Relaxed surfaces of RhBiTe (P21/c)

Miller indices refer to the conventional cell with roughly a = 6.8 Å, b = 6.5 Å, c = 6.8 Å, beta = 106.0°. A slab's termination, or an adsorbate's site, needn't be the most stable one. Unless it was free, the lattice is the bulk crystal's, which may come from another functional.

A (100) slab with O added as an adsorbate (8 Bi, 1 O, 8 Rh and 8 Te atoms), relaxed in RPBE with the first 16 atoms held:
25
Lattice="6.6522 0 0 0 6.9467 0 0 0 25.8357" pbc="T T F"
Te 4.218 0.053 6.08
Te 5.76 3.526 6.08
Rh 6.522 1.115 6.83
Rh 3.457 4.588 6.83
Bi 2.393 2.098 7.357
Bi 0.933 5.571 7.357
Bi 5.685 1.147 9.341
Bi 4.293 4.62 9.341
Rh 3.257 2.193 10.067
Rh 0.069 5.666 10.067
Te 0.869 3.181 10.698
Te 2.457 6.654 10.698
Te 4.195 2.288 12.637
Te 5.784 5.761 12.637
Rh 6.583 3.277 13.269
Rh 3.395 6.75 13.269
Bi 0.969 0.832 14.011
Bi 2.342 4.328 14.008
Bi 5.57 3.152 15.95
Bi 4.266 6.766 15.955
Rh 0.134 0.772 16.537
Rh 3.144 4.3 16.535
Te 2.425 1.884 17.297
Te 1.156 5.57 17.625
O 6.341 4.269 17.664

A (100) slab with O added as an adsorbate (8 Bi, 1 O, 8 Rh and 8 Te atoms), relaxed in RPBE with the first 16 atoms held:
25
Lattice="6.6522 0 0 0 6.9467 0 0 0 25.8357" pbc="T T F"
Te 4.218 0.053 6.08
Te 5.76 3.526 6.08
Rh 6.522 1.115 6.83
Rh 3.457 4.588 6.83
Bi 2.393 2.098 7.357
Bi 0.933 5.571 7.357
Bi 5.685 1.147 9.341
Bi 4.293 4.62 9.341
Rh 3.257 2.193 10.067
Rh 0.069 5.666 10.067
Te 0.869 3.181 10.698
Te 2.457 6.654 10.698
Te 4.195 2.288 12.637
Te 5.784 5.761 12.637
Rh 6.583 3.277 13.269
Rh 3.395 6.75 13.269
Bi 2.345 4.337 13.964
Bi 0.955 0.83 14.05
Bi 4.182 0.034 15.971
Bi 5.629 3.706 15.962
Rh 3.092 4.48 16.501
Rh 0.101 1.01 16.601
Te 2.46 2.046 17.342
Te 0.896 5.613 17.279
O 5.843 2.442 17.671

A (100) slab (8 Bi, 8 Rh and 8 Te atoms), relaxed in RPBE with the first 16 atoms held:
24
Lattice="6.6522 0 0 0 6.9467 0 0 0 25.8357" pbc="T T F"
Te 4.218 0.053 6.08
Te 5.76 3.526 6.08
Rh 6.522 1.115 6.83
Rh 3.457 4.588 6.83
Bi 2.393 2.098 7.357
Bi 0.933 5.571 7.357
Bi 5.685 1.147 9.341
Bi 4.293 4.62 9.341
Rh 3.257 2.193 10.067
Rh 0.069 5.666 10.067
Te 0.869 3.181 10.698
Te 2.457 6.654 10.698
Te 4.195 2.288 12.637
Te 5.784 5.761 12.637
Rh 6.583 3.277 13.269
Rh 3.395 6.75 13.269
Bi 0.967 0.849 13.99
Bi 2.359 4.322 13.991
Bi 5.716 3.36 15.978
Bi 4.26 6.833 15.979
Rh 0.13 0.868 16.503
Rh 3.194 4.34 16.504
Te 2.433 1.932 17.254
Te 0.891 5.406 17.252
